Relaxed structures: amorphous Sb30Ge9Se61

A learned potential made each cell by melting and quenching, and DFT then relaxed it at 0 K.

A cell of the glass, with its volume free (9 Ge, 30 Sb and 61 Se atoms), relaxed in r2SCAN+rVV10:
100
Lattice="14.4983 0 0 0 14.4983 0 0 0 14.4983" pbc="T T T"
Se 3.335 1.967 0.159
Se 3.011 5.912 0.164
Sb 14.146 11.995 0.291
Se 13.039 4.328 0.408
Sb 11.617 6.606 0.365
Se 6.483 14.319 0.44
Se 13.714 9.301 0.548
Se 9.36 5.322 0.687
Se 9.468 9.076 0.989
Sb 8.01 12.183 1.01
Se 2.901 9.811 1.465
Se 11.841 12.46 1.451
Sb 1.26 1.721 1.746
Se 6.164 7.422 1.687
Se 6.551 3.352 2.014
Ge 6.906 1.023 2.424
Se 9.242 0.663 2.611
Sb 8.639 7.025 2.553
Sb 1.097 8.268 2.619
Sb 4.204 13.095 2.714
Sb 12.052 9.515 2.793
Se 12.122 6.884 2.985
Se 1.707 14.045 3.027
Se 6.986 11.516 3.294
Se 3.147 3.566 3.691
Sb 4.832 9.494 3.775
Ge 5.49 3.838 4.073
Se 14.396 10.02 4.081
Se 5.469 0.327 4.185
Se 12.124 1.387 4.506
Se 6.084 6.048 4.739
Se 2.928 7.672 4.663
Se 9.362 4.225 4.84
Se 3.492 11.62 4.786
Se 10.065 9.038 4.963
Se 10.67 12.739 5.036
Sb 9.701 0.668 5.152
Se 0.147 3.468 5.376
Sb 8.699 11.14 5.656
Ge 2.405 3.026 5.928
Se 6.176 2.677 6.025
Sb 11.379 5.224 6.094
Se 6.094 9.203 6.2
Ge 13.096 2.079 6.542
Se 14.388 7 6.542
Sb 1.564 8.972 6.509
Sb 0.986 13.645 6.547
Sb 7.524 4.854 6.598
Se 2.993 0.927 6.855
Se 13.273 11.305 6.854
Se 3.372 4.754 7.222
Sb 11.572 8.806 7.418
Sb 5.031 11.259 7.44
Se 6.809 13.303 7.535
Se 11.69 3.36 7.918
Se 10.196 6.556 7.998
Se 13.855 0.511 8.14
Sb 11.659 12.747 8.186
Se 9.847 10.62 8.348
Se 2.046 12.23 8.417
Sb 1.367 5.826 8.482
Se 2.666 8.021 8.771
Sb 7.506 8.472 8.806
Se 5.795 6.513 9.258
Ge 4.664 0.081 9.412
Se 5.547 2.341 9.363
Sb 0.043 10.44 9.378
Se 9.11 0.714 9.584
Se 5.984 10.371 9.842
Se 8.693 4.032 9.941
Sb 7.77 12.633 9.93
Se 12.303 8.785 10.196
Sb 12.896 6.22 10.264
Se 13.025 12.295 10.401
Ge 7.423 5.8 10.824
Se 2.258 0.15 11.016
Sb 7.364 2.058 11.143
Se 3.033 4.558 11.077
Se 8.701 7.812 11.071
Se 13.766 3.16 11.18
Sb 11.116 0.439 11.361
Sb 3.15 12.161 11.4
Se 6.031 13.827 11.456
Se 10.995 5.673 11.98
Se 1.09 10.647 11.952
Se 0.127 6.834 12.176
Se 4.42 8.235 12.237
Ge 4.243 5.877 12.624
Se 9.858 13.093 12.622
Ge 12.122 3.731 12.783
Sb 1.019 4.465 12.872
Se 6.449 5 12.88
Se 10.479 2.082 13.236
Ge 2.227 0.286 13.399
Sb 11.615 11.338 13.583
Sb 2.228 8.422 13.698
Se 6.386 10.873 13.924
Sb 7.282 8.433 14.034
Se 3.222 12.727 13.96
Se 14.475 0.602 14.123

A cell of the glass, with its volume free (9 Ge, 30 Sb and 61 Se atoms), relaxed in r2SCAN+rVV10:
100
Lattice="14.6071 0 0 0 14.6071 0 0 0 14.6071" pbc="T T T"
Sb 2.821 8.774 0.24
Se 6.386 8.98 0.353
Se 0.586 7.583 0.816
Se 13.871 13.703 1.041
Sb 10.456 13.849 0.981
Sb 4.132 1.744 1.072
Se 3.886 4.359 1.165
Sb 12.48 3.659 1.323
Sb 11.723 7.649 1.695
Sb 8.416 9.582 1.887
Se 8.005 13.824 1.998
Se 9.217 7.096 2.079
Se 10.033 3.444 2.164
Sb 1.507 4.405 2.263
Se 1.33 1.81 2.604
Se 14.198 10.412 2.806
Sb 4.718 11.25 2.843
Se 2.671 12.927 2.762
Se 2.979 9.26 2.885
Ge 13.216 12.546 3.002
Se 10.879 12.412 3.2
Se 12.69 6.154 3.565
Se 6.717 9.019 3.796
Sb 4.374 6.457 4.139
Se 4.832 2.359 4.409
Sb 10.537 4.838 4.356
Sb 1.36 11.488 4.495
Se 2.18 5.18 4.663
Sb 2.562 0.988 4.773
Sb 10.618 1.032 4.813
Se 10.495 9.057 4.802
Se 14.195 13.423 4.95
Sb 6.485 0.483 5.154
Se 12.2 3.047 5.265
Se 8.39 2.338 5.445
Se 4.866 11.769 5.413
Ge 6.849 10.453 5.732
Se 3.718 8.262 5.895
Se 6.038 5.507 5.999
Se 8.396 12.216 5.995
Se 13.883 8.927 6.163
Sb 10.831 11.257 6.203
Se 1.241 2.536 6.409
Ge 11.619 8.245 6.735
Se 11.22 0.017 7.148
Se 2.149 13.449 7.184
Se 11.546 5.947 7.314
Ge 5.464 7.422 7.253
Se 5.344 0.61 7.534
Sb 14.18 5.823 7.598
Se 7.221 9.016 7.559
Sb 0.477 0.697 8.066
Sb 6.923 3.069 8.098
Ge 14.546 9.483 8.373
Se 10.693 9.639 8.381
Sb 10.73 2.185 8.515
Se 2.26 9.787 8.485
Se 13.687 11.671 8.804
Se 8.087 5.563 8.894
Sb 6.552 13.487 9.207
Se 4.845 11.545 9.28
Se 14.158 3.971 9.367
Se 8.455 1.51 9.543
Sb 2.319 3.888 9.525
Se 4.555 7.142 9.452
Sb 2.312 12.186 9.458
Se 14.094 7.507 9.63
Se 2.009 1.364 10.08
Se 5.283 3.398 10.165
Ge 6.193 5.596 10.235
Se 10.556 12.441 10.398
Se 11.92 1.294 10.627
Sb 11.264 7.607 10.853
Ge 12.676 11.522 10.977
Se 5.87 0.385 11.213
Se 9.3 3.841 11.849
Se 7.337 11.453 11.859
Sb 11.904 3.548 11.988
Se 12.71 9.409 12.075
Se 2.6 7.04 12.166
Se 13.95 13.026 12.262
Sb 2.946 4.366 12.406
Sb 6.951 8.895 12.398
Sb 3.833 13.923 12.375
Ge 9.384 12.395 12.461
Se 6.284 5.932 12.628
Se 9.468 8.048 12.848
Se 8.965 0.093 13.033
Sb 0.14 6.644 12.984
Se 0.55 4.088 13.386
Se 2.673 1.373 13.48
Sb 8.701 5.53 13.655
Se 2.063 11.035 13.782
Se 12.179 1.937 14.023
Se 10.546 11.528 14.325
Se 11.996 5.789 14.408
Sb 14.13 11.426 14.361
Se 6.452 2.314 14.481
Se 5.221 13.209 14.486
Ge 7.096 0.057 14.571

A cell of the glass, with its volume free (9 Ge, 30 Sb and 61 Se atoms), relaxed in r2SCAN+rVV10:
100
Lattice="14.4171 0 0 0 14.4171 0 0 0 14.4171" pbc="T T T"
Sb 2.561 9.02 0.114
Sb 14.263 13.232 0.086
Se 3.899 2.148 0.21
Se 13.596 10.747 0.16
Se 7.936 13.349 0.194
Se 4.306 7.079 0.473
Ge 10.063 8.246 0.472
Sb 5.905 3.774 0.636
Se 11.938 0.02 0.735
Se 1.212 5.086 0.809
Se 4.077 11.067 0.816
Se 9.099 10.283 1.092
Se 8.566 6.465 1.182
Sb 14.032 2.979 1.458
Se 12.001 7.473 1.694
Se 6.85 1.984 2.166
Se 1.899 8.419 2.533
Sb 6.937 7.898 2.626
Sb 3.199 4.095 2.832
Ge 3.062 11.892 2.756
Sb 14.153 9.824 3.047
Se 1.452 2.15 3.075
Se 0.757 12.279 3.051
Se 4.289 13.883 3.159
Sb 10.905 14.062 3.166
Se 10.006 2.891 3.257
Se 11.62 11.579 3.548
Sb 10.659 6.502 3.734
Se 6.285 5.772 3.87
Se 9.077 8.755 4.096
Se 13.007 0.828 4.151
Se 13.037 4.681 4.179
Sb 7.689 3.429 4.416
Se 7.499 12.152 4.535
Se 2.395 5.823 4.65
Se 3.776 10.677 4.771
Se 4.415 2.748 4.995
Ge 5.245 12.684 4.982
Sb 11.627 2.733 5.278
Se 0.43 9.305 5.599
Se 11.866 7.721 5.729
Se 7.61 1.056 6.212
Ge 2.858 4.093 6.205
Se 6.121 8.926 6.228
Sb 11.919 11.528 6.198
Sb 13.761 5.987 6.315
Ge 1.792 11.082 6.318
Se 0.552 13.114 6.34
Se 0.922 2.766 6.504
Se 10.563 13.757 6.491
Sb 8.524 8.175 6.63
Se 9.148 4.542 6.731
Sb 8.195 12.694 7.012
Ge 5.242 1.383 7.199
Se 4.772 13.326 7.159
Se 9.699 10.399 7.507
Sb 6.154 5.001 7.589
Sb 8.909 2.438 8.207
Se 12.577 4.534 8.217
Se 3.597 4.891 8.291
Se 2.447 10.716 8.507
Sb 4.847 8.562 8.642
Se 13.291 0.942 8.816
Se 2.729 0.886 8.983
Sb 14.099 9.492 8.971
Sb 0.496 13.249 9.044
Sb 0.761 2.708 9.111
Se 12.607 11.758 9.166
Se 6.617 3.073 9.292
Se 1.011 6.821 9.323
Se 6.773 6.79 9.365
Se 11.763 8.114 9.418
Se 6.33 10.563 9.41
Ge 13.104 6.242 9.81
Se 10.018 4.378 10.347
Se 6.145 14.225 10.719
Sb 8.613 9.06 11.196
Sb 3.707 0.409 11.414
Se 3.671 8.409 11.36
Se 0.357 9.767 11.455
Se 8.885 11.611 11.458
Sb 11.598 2.692 11.701
Se 2.962 4.513 11.719
Sb 5.776 11.821 11.716
Se 3.098 12.358 11.664
Se 9.855 0.738 11.763
Sb 1.37 6.712 11.921
Se 13.336 5.459 11.985
Sb 12.527 11.013 12.066
Se 13.417 13.467 12.054
Sb 5.409 6.875 12.479
Sb 8.844 4.958 12.605
Se 10.707 8.051 12.646
Se 7.208 2.796 12.919
Se 6.903 8.896 13.144
Se 0.355 2.016 13.482
Ge 2.196 3.511 13.681
Ge 9.887 12.007 13.806
Se 10.842 3.949 13.923
Sb 9.09 1.195 14.23

A cell of the glass, with its volume free (9 Ge, 30 Sb and 61 Se atoms), relaxed in r2SCAN+rVV10:
100
Lattice="14.4225 0 0 0 14.4225 0 0 0 14.4225" pbc="T T T"
Se 13.125 3.119 0.012
Se 7.755 3.873 0.087
Sb 3.598 13.422 0.126
Se 4.643 1.409 0.386
Se 1.33 0.34 0.908
Sb 14.236 7.2 0.88
Se 12.835 9.408 1.096
Se 8.289 14.225 1.123
Sb 4.428 4.486 1.229
Sb 10.884 5.265 1.195
Se 5.362 6.975 1.226
Se 9.288 7.35 1.384
Se 1.85 4.476 1.464
Sb 14.176 12.911 1.972
Se 1.762 11.278 2.283
Se 11.849 0.849 2.364
Sb 6.377 1.084 2.405
Sb 7.402 6.055 2.594
Se 1.63 8.069 2.614
Se 5.194 13.226 2.657
Se 12.778 6.194 2.785
Sb 6.259 9.856 2.93
Se 11.397 11.612 3.19
Sb 0.651 1.907 3.398
Sb 9.928 13.697 3.582
Se 9.62 3.552 3.872
Sb 1.464 5.946 3.97
Se 8.022 11.417 4.221
Ge 11.477 2.257 4.299
Se 4.099 5.567 4.323
Se 7.147 7.934 4.436
Sb 10.545 9.304 4.393
Sb 2.837 12.294 4.372
Se 0.172 13.921 4.38
Se 3.073 1.688 4.53
Se 4.294 10.016 4.555
Se 13.444 3.228 5.13
Se 13.076 9.071 5.131
Se 7.337 0.687 5.36
Ge 3.564 3.708 5.644
Sb 6.242 12.712 5.652
Se 11.248 0.339 5.88
Se 10.712 6.338 6.024
Se 1.688 7.655 6.219
Sb 12.757 11.346 6.396
Se 1.158 11.591 6.536
Sb 8.532 5.067 6.601
Se 10.088 10.153 6.841
Se 5.459 3.421 7.016
Se 1.617 3.888 6.997
Sb 9.062 0.621 7.369
Se 3.851 14.073 7.568
Sb 4.83 7.637 7.671
Ge 1.56 6.084 7.937
Sb 11.493 8.039 7.869
Se 7.444 12.06 7.885
Se 9.587 3.126 7.964
Se 4.234 10.144 8.032
Se 0.352 0.242 8.238
Ge 4.602 1.721 8.433
Sb 1.659 9.83 8.401
Sb 13.088 3.6 8.741
Se 13.087 10.765 8.935
Se 13.878 6.069 9.063
Ge 8.185 6.22 9.114
Se 6.728 8.101 9.372
Sb 5.504 12.976 9.361
Se 3.222 6.664 9.515
Se 6.548 1.006 9.593
Se 11.336 14.343 9.569
Ge 0.672 2.038 9.815
Se 3.174 2.863 10
Se 10.18 7.248 9.955
Sb 13.717 13.14 10.089
Se 2.147 11.729 10.291
Se 7.523 4.39 10.577
Se 11.594 3.669 10.822
Se 9.225 11.661 11.182
Ge 10.145 13.825 11.541
Se 14.411 1.065 11.829
Se 0.116 8.62 11.927
Sb 5.362 10.478 11.879
Se 8.691 1.217 12.008
Se 0.79 4.944 12.034
Se 3.401 14.359 11.978
Sb 5.012 1.952 12.097
Ge 1.551 10.487 12.225
Ge 12.939 4.593 12.541
Sb 6.838 5.552 12.816
Se 4.274 4.669 12.955
Sb 12.678 10.103 13.056
Se 6.228 12.694 13.101
Se 7.153 9.123 13.181
Se 11.677 6.451 13.334
Se 0.072 12.013 13.308
Se 3.434 9.822 13.516
Sb 1.171 2.788 13.559
Se 11.378 13.768 13.578
Sb 8.417 11.345 13.651
Sb 9.941 1.506 14.301

A cell of the glass, with its volume free (9 Ge, 30 Sb and 61 Se atoms), relaxed in r2SCAN+rVV10:
100
Lattice="14.5178 0 0 0 14.5178 0 0 0 14.5178" pbc="T T T"
Sb 5.944 10.735 0.028
Se 7.773 2.144 0.095
Ge 2.806 2.238 0.07
Sb 2.228 11.423 0.226
Sb 10.716 1.946 0.281
Ge 12.919 10.011 0.49
Se 1.593 4.224 0.596
Sb 7.128 4.67 0.614
Se 9.583 5.514 0.608
Se 13.464 1.257 0.863
Ge 13.819 3.642 0.851
Se 13.762 7.82 0.894
Se 14.33 11.816 1.082
Se 7.082 8.473 1.255
Se 2.934 9.281 1.484
Sb 7.832 12.26 1.607
Ge 4.614 14.202 1.692
Se 3.927 1.915 2.124
Se 11.279 10.017 2.256
Se 2.794 12.854 2.389
Sb 11.043 12.651 2.453
Se 10.343 1.205 2.861
Se 12.905 4.445 2.865
Se 7.094 3.771 3.065
Se 6.481 13.894 3.114
Sb 8.071 9.907 3.401
Sb 12.854 1.258 3.614
Sb 13.508 7.561 3.561
Se 1.391 6.585 3.757
Se 4.999 6.905 3.877
Se 13.244 13.201 3.879
Sb 0.738 4.173 4.432
Ge 6.986 5.733 4.404
Se 5.884 10.562 4.643
Se 9.556 12.564 4.595
Se 8.721 7.237 4.706
Sb 2.206 10.076 4.83
Se 14.179 9.681 4.904
Se 10.087 4.245 5.494
Sb 3.715 13.605 5.631
Se 5.711 1.422 5.715
Sb 9.295 1.788 5.77
Sb 5.643 8.327 5.996
Se 3.24 4.595 6.116
Se 1.506 12.173 6.26
Sb 11.497 12.826 6.321
Se 2.096 0.968 6.429
Se 11.686 1.009 6.376
Se 13.855 4.885 6.509
Se 6.462 4.941 6.633
Se 3.162 8.722 6.847
Se 11.247 9.703 6.787
Ge 3.901 2.431 6.872
Ge 8.684 4.718 7.359
Sb 8.957 10.482 7.842
Se 4.83 12.784 7.906
Se 9.414 13.034 8.022
Sb 13.941 2.839 8.161
Sb 6.636 0.785 8.331
Se 8.825 2.48 8.352
Sb 2.114 5.698 8.381
Se 9.363 6.469 8.796
Se 13.275 12.071 8.936
Ge 12.093 10.001 9.018
Sb 2.694 11.713 8.956
Se 4.755 2.337 9.108
Se 1.741 3.253 9.3
Se 13.594 8.241 9.434
Se 4.451 5.921 9.452
Se 6.246 8.921 9.544
Se 1.596 13.931 9.802
Se 12.69 4.23 9.955
Se 10.034 9.92 10.181
Sb 3.925 8.254 10.518
Sb 6.529 11.32 10.514
Se 7.079 0.319 11.155
Sb 9.39 5.549 11.287
Sb 14.318 12.672 11.257
Se 7.097 4.29 11.419
Se 1.146 6.182 11.398
Se 4.144 11.535 11.419
Se 13.174 0.465 11.51
Sb 10.662 14.275 11.476
Se 10.311 2.345 11.658
Sb 0.027 3.866 11.775
Sb 13.597 7.969 12.024
Sb 3.983 0.327 12.11
Se 8.21 7.687 12.121
Ge 7.972 2.234 12.172
Se 1.213 9.475 12.523
Se 4.261 2.878 12.844
Se 12.004 10.261 12.846
Se 7.818 11.04 12.803
Se 4.742 7.708 12.926
Se 1.755 0.366 13.613
Se 12.68 4.635 13.557
Sb 2.345 7.621 14.016
Se 10.133 14.04 14
Se 5.511 13.792 14.056
Sb 9.372 8.025 14.414

A cell of the glass, with its volume free (9 Ge, 30 Sb and 61 Se atoms), relaxed in r2SCAN+rVV10:
100
Lattice="14.5092 0 0 0 14.5092 0 0 0 14.5092" pbc="T T T"
Se 5.323 3.632 0.216
Ge 7.52 11.641 0.234
Sb 5.167 6.188 0.38
Ge 1.233 1.001 0.483
Se 8.381 1.709 0.471
Se 10.861 4.469 0.538
Sb 13.437 4.522 0.524
Se 2.032 5.75 0.547
Se 11.922 0.534 0.75
Se 5.721 10.204 0.961
Sb 2.597 12.413 1.078
Sb 13.994 9.802 1.189
Se 12.058 11.455 1.53
Se 3.287 0.39 1.589
Sb 13.72 1.989 1.949
Sb 6.997 0.315 2.167
Sb 10.109 2.606 2.204
Se 10.165 8.208 2.191
Se 8.448 12.602 2.19
Sb 1.219 7.096 2.823
Se 8.145 4.403 2.863
Se 13.6 5.638 2.935
Se 1.303 11.957 3.297
Sb 2.873 3.019 3.424
Sb 11.982 9.648 3.367
Sb 6.351 10.296 3.502
Se 4.025 9.022 3.848
Se 3.191 5.596 3.94
Sb 10.162 6.314 3.954
Se 5.087 12.493 4.137
Se 12.265 0.186 4.326
Se 8.318 0.749 4.359
Ge 3.164 11.145 4.547
Se 4.845 2.255 4.909
Se 0.827 2.773 4.988
Sb 7.838 3.206 5.19
Se 7.962 7.081 5.155
Se 0.498 7.864 5.556
Sb 0.128 0.278 5.664
Se 9.272 10.735 5.685
Se 11.565 7.748 5.905
Se 13.093 11.868 5.989
Se 10.446 3.173 6.06
Ge 11.369 0.994 6.345
Sb 13.528 5.916 6.35
Sb 3.056 6.798 6.506
Se 2.372 10.927 6.71
Sb 9.169 8.453 7.01
Ge 10.936 11.855 6.989
Se 5.399 5.569 7.327
Sb 4.503 3.132 7.529
Se 6.26 9.317 7.545
Se 9.939 13.964 7.493
Se 13.345 1.358 7.642
Se 2.586 0.518 7.716
Se 1.62 4.806 7.656
Se 6.814 1.881 8.028
Sb 13.883 10.372 8.045
Se 5.631 13.122 8.026
Se 8.972 5.378 8.379
Se 13.345 6.827 8.814
Sb 3.132 12.677 8.774
Se 11.372 10.489 8.888
Se 2.53 8.2 9.011
Ge 6.329 11.185 9.078
Ge 8.073 3.352 9.351
Ge 1.095 6.354 9.429
Se 0.034 12.6 9.364
Sb 11.642 4.087 9.62
Sb 5.333 7.904 9.634
Se 9.959 2.023 9.93
Se 8.404 11.636 10.138
Sb 1.983 1.368 10.247
Se 3.899 3.225 10.561
Se 8.195 8.276 10.638
Ge 8.777 5.99 10.702
Se 4.809 10.298 10.691
Se 14.396 9.092 10.82
Se 13.465 3.089 11.307
Se 7.106 4.386 11.275
Se 3.286 13.965 11.341
Se 12.886 0.794 11.399
Sb 7.759 13.867 11.376
Se 0.927 5.534 11.636
Se 10.89 5.591 11.65
Sb 0.607 11.501 11.657
Sb 12.107 9.223 12.074
Se 4.338 6.934 12.524
Se 12.723 11.671 12.635
Se 9.967 13.515 12.618
Sb 4.322 2.013 12.895
Sb 10.876 1.434 12.963
Sb 7.115 8.792 13.054
Se 1.777 2.485 13.222
Sb 1.781 7.475 13.152
Se 6.2 13.029 13.335
Se 9.175 10.232 13.826
Se 7.718 6.542 14.115
Se 12.966 7.924 14.183
Se 0.46 13.326 14.433
